Relaxed point defects in WSeBr (F-43m)

Each is one defect in a periodic cell, named by the atoms that it adds and removes. Nearby atoms may have rearranged, and its site needn't be the most stable one. Unless it was free, the lattice is the bulk crystal's, which may come from another functional.

One interstitial H atom (Br16HSe16W16, charge +1), loosely relaxed in r2SCAN+rVV10:
49
Lattice="0 10.1682 0 -10.1682 0 0 0 0 10.1682" pbc="T T T"
H -3.075 -0.001 0.013
W -4.036 1.033 1.03
W -0.969 4.105 0.988
W -9.17 6.072 0.986
W -6.069 9.175 0.997
Br -1.31 1.346 1.336
Br -3.75 3.756 1.327
Br -6.405 6.425 1.322
Br -8.819 8.848 1.322
Se -6.464 1.391 1.394
Se -8.746 3.677 1.409
Se -1.395 6.497 1.407
Se -3.728 8.707 1.465
Se -8.744 1.409 3.674
Se -6.484 3.679 3.68
Se -3.667 6.493 3.679
Br -6.404 8.848 3.749
Se -1.396 8.767 3.675
Br -3.755 1.332 3.755
Br -1.32 3.76 3.755
Br -8.828 6.418 3.756
W -0.969 0.991 4.105
W -4.092 4.104 4.104
W -6.063 6.072 4.102
W -9.17 9.186 4.102
W -9.169 0.989 6.069
W -6.064 4.099 6.073
W -4.092 6.07 6.069
W -0.97 9.183 6.067
Br -6.404 1.33 6.417
Br -8.823 3.757 6.414
Br -1.321 6.42 6.411
Br -3.752 8.843 6.413
Se -1.394 1.407 6.497
Se -3.668 3.681 6.493
Se -6.485 6.491 6.495
Se -8.747 8.764 6.497
Se -3.723 1.462 8.706
Br -8.821 1.327 8.847
Se -1.394 3.677 8.765
Br -6.402 3.754 8.845
Br -3.756 6.417 8.842
Se -8.745 6.497 8.761
Se -6.467 8.779 8.78
Br -1.31 8.835 8.831
W -4.042 9.142 9.142
W -6.066 0.996 9.177
W -9.169 4.103 9.184
W -0.969 6.07 9.183

One interstitial H atom (Br16HSe16W16, charge -1), loosely relaxed in r2SCAN+rVV10:
49
Lattice="0 10.1682 0 -10.1682 0 0 0 0 10.1682" pbc="T T T"
W -4.072 0.972 0.952
W -0.962 4.105 1.037
W -9.18 6.093 0.954
W -6.054 9.181 0.965
Br -1.3 1.346 1.303
Br -3.742 3.758 1.318
Br -6.394 6.438 1.303
Br -8.81 8.866 1.28
Se -6.458 1.414 1.372
Se -8.725 3.715 1.408
Se -1.394 6.512 1.4
Se -3.665 8.749 1.393
Se -8.703 1.482 3.613
Se -6.496 3.715 3.636
Se -1.375 8.873 3.634
Br -3.738 1.346 3.724
Br -1.328 3.815 3.72
Br -8.827 6.478 3.74
Se -3.627 6.478 3.728
Br -6.37 8.866 3.723
W -0.936 1.103 4.046
W -4.106 4.083 4.101
W -6.043 6.094 4.093
W -9.148 9.269 4.06
H -0.86 7.698 5.939
W -9.134 1.103 6.014
W -6.126 4.105 6.042
W -0.911 9.36 5.99
W -4.094 5.981 6.102
Br -6.393 1.347 6.378
Se -1.349 1.619 6.431
Br -8.807 3.816 6.405
Br -3.675 8.76 6.4
Se -3.795 3.573 6.498
Br -1.443 5.713 6.522
Se -6.486 6.513 6.475
Se -8.723 8.873 6.457
Se -3.64 1.349 8.719
Se -8.818 6.478 8.705
Se -6.48 8.749 8.743
Br -8.81 1.346 8.82
Br -6.409 3.758 8.824
Br -1.322 8.76 8.758
Se -1.417 3.573 8.874
Br -3.788 6.361 8.87
W -6.04 0.972 9.153
W -9.188 4.083 9.186
W -1.023 5.982 9.176
W -4.079 9.141 9.16

One interstitial H atom (Br16HSe16W16, atomic moments summing to 0.9 μB), loosely relaxed in r2SCAN+rVV10:
49
Lattice="0 10.1682 0 -10.1682 0 0 0 0 10.1682" pbc="T T T"
W -4.08 0.973 0.954
W -0.973 4.105 1.03
W -9.181 6.084 0.957
W -6.052 9.173 0.963
Br -1.31 1.342 1.301
Br -3.751 3.752 1.321
Br -6.397 6.43 1.307
Br -8.813 8.86 1.283
Se -6.472 1.398 1.385
Se -8.741 3.701 1.418
Se -1.396 6.513 1.392
Se -3.661 8.75 1.389
Se -1.354 8.868 3.609
Br -3.75 1.337 3.731
Se -8.761 1.446 3.672
Se -6.506 3.702 3.652
Br -1.338 3.814 3.719
Br -8.831 6.466 3.745
Se -3.633 6.474 3.717
Br -6.373 8.859 3.727
W -1.005 1.109 4.032
W -9.131 9.219 4.044
W -4.111 4.081 4.1
W -6.046 6.085 4.094
H -0.819 7.725 5.899
W -0.89 9.392 5.968
W -9.12 1.109 6.083
W -6.119 4.105 6.052
W -4.087 5.989 6.096
Br -6.39 1.343 6.389
Se -1.338 1.648 6.419
Br -8.806 3.814 6.415
Br -3.653 8.777 6.383
Se -8.698 8.869 6.435
Se -3.784 3.582 6.499
Br -1.431 5.758 6.51
Se -6.478 6.513 6.478
Se -3.645 1.359 8.724
Se -8.807 6.475 8.711
Se -6.476 8.75 8.74
Br -1.306 8.777 8.736
Br -8.817 1.337 8.832
Br -6.411 3.753 8.832
Se -1.418 3.582 8.863
Br -3.778 6.376 8.86
W -6.043 0.973 9.161
W -9.188 4.081 9.191
W -1.017 5.989 9.168
W -4.076 9.148 9.157
